Relaxed surfaces of TiV2C2 (R-3m)

Miller indices refer to the conventional cell with roughly a = 2.9 Å, c = 20.4 Å. A slab's termination, or an adsorbate's site, needn't be the most stable one. Unless it was free, the lattice is the bulk crystal's, which may come from another functional.

A (0001) slab (4 C, 2 Ti and 4 V atoms), relaxed in RPBE:
10
Lattice="2.9861 0 0 -1.493 2.586 0 0 0 26.5085" pbc="T T F"
V 0 0 7.408
C 1.493 0.862 8.365
Ti 0 1.724 9.749
C 0 0 11.065
V 1.493 0.862 12.108
V 0 1.724 14.401
C 0 0 15.444
Ti 1.493 0.862 16.76
C 0 1.724 18.143
V 0 0 19.1

A (0001) slab with CO added as an adsorbate (13 C, 1 O, 6 Ti and 12 V atoms), relaxed in RPBE with the first 21 atoms held:
32
Lattice="0 5.1721 0 -4.4791 2.586 0 0 0 26.5085" pbc="T T F"
V 0 0 6.158
V -1.493 2.586 6.158
V -2.986 5.172 6.158
C -1.493 0.862 7.115
C -2.986 3.448 7.115
C 0 3.448 7.115
Ti -2.986 1.724 8.499
Ti 0 1.724 8.499
Ti -1.493 4.31 8.499
C 0 0 9.815
C -1.493 2.586 9.815
C -2.986 5.172 9.815
V -1.493 0.862 10.858
V -2.986 3.448 10.858
V 0 3.448 10.858
V -2.986 1.724 13.151
V 0 1.724 13.151
V -1.493 4.31 13.151
C 0 0 14.194
C -1.493 2.586 14.194
C -2.986 5.172 14.194
Ti -1.491 0.865 15.542
Ti -2.992 3.444 15.493
Ti -4.476 6.034 15.541
C -2.977 1.726 16.855
C -4.472 4.317 16.855
C -1.494 4.31 16.893
V -1.555 2.628 17.901
V -4.356 2.657 17.923
V -2.981 5.098 17.901
C -3.177 3.336 19.256
O -2.172 3.915 19.768

A (0001) slab with CO added as an adsorbate (13 C, 1 O, 6 Ti and 12 V atoms), relaxed in RPBE with the first 21 atoms held:
32
Lattice="0 5.1721 0 -4.4791 2.586 0 0 0 26.5085" pbc="T T F"
V 0 0 6.158
V -1.493 2.586 6.158
V -2.986 5.172 6.158
C -1.493 0.862 7.115
C -2.986 3.448 7.115
C 0 3.448 7.115
Ti -2.986 1.724 8.499
Ti 0 1.724 8.499
Ti -1.493 4.31 8.499
C 0 0 9.815
C -1.493 2.586 9.815
C -2.986 5.172 9.815
V -1.493 0.862 10.858
V -2.986 3.448 10.858
V 0 3.448 10.858
V -2.986 1.724 13.151
V 0 1.724 13.151
V -1.493 4.31 13.151
C 0 0 14.194
C -1.493 2.586 14.194
C -2.986 5.172 14.194
Ti -0.008 3.439 15.527
Ti -2.986 3.46 15.522
Ti -1.485 6.025 15.527
C -2.986 1.729 16.748
C -0.018 1.722 16.937
C -1.475 4.308 16.937
V -1.569 2.539 17.876
V -2.986 5.243 17.882
V -4.403 7.711 17.876
C -2.986 6.546 19.288
O -2.986 2.559 19.73

A (0001) slab with CO added as an adsorbate (13 C, 1 O, 6 Ti and 12 V atoms), relaxed in RPBE with the first 21 atoms held:
32
Lattice="0 5.1721 0 -4.4791 2.586 0 0 0 26.5085" pbc="T T F"
V 0 0 6.158
V -1.493 2.586 6.158
V -2.986 5.172 6.158
C -1.493 0.862 7.115
C -2.986 3.448 7.115
C 0 3.448 7.115
Ti -2.986 1.724 8.499
Ti 0 1.724 8.499
Ti -1.493 4.31 8.499
C 0 0 9.815
C -1.493 2.586 9.815
C -2.986 5.172 9.815
V -1.493 0.862 10.858
V -2.986 3.448 10.858
V 0 3.448 10.858
V -2.986 1.724 13.151
V 0 1.724 13.151
V -1.493 4.31 13.151
C 0 0 14.194
C -1.493 2.586 14.194
C -2.986 5.172 14.194
Ti -1.492 0.861 15.515
Ti -2.987 3.447 15.515
Ti 0 3.449 15.515
C -2.974 1.717 16.883
C 0 1.738 16.881
C -1.505 4.303 16.883
V 0 0.001 17.86
V -1.493 2.585 17.858
V -2.986 5.171 17.858
C 0 0.011 19.835
O 0 0.016 21.005
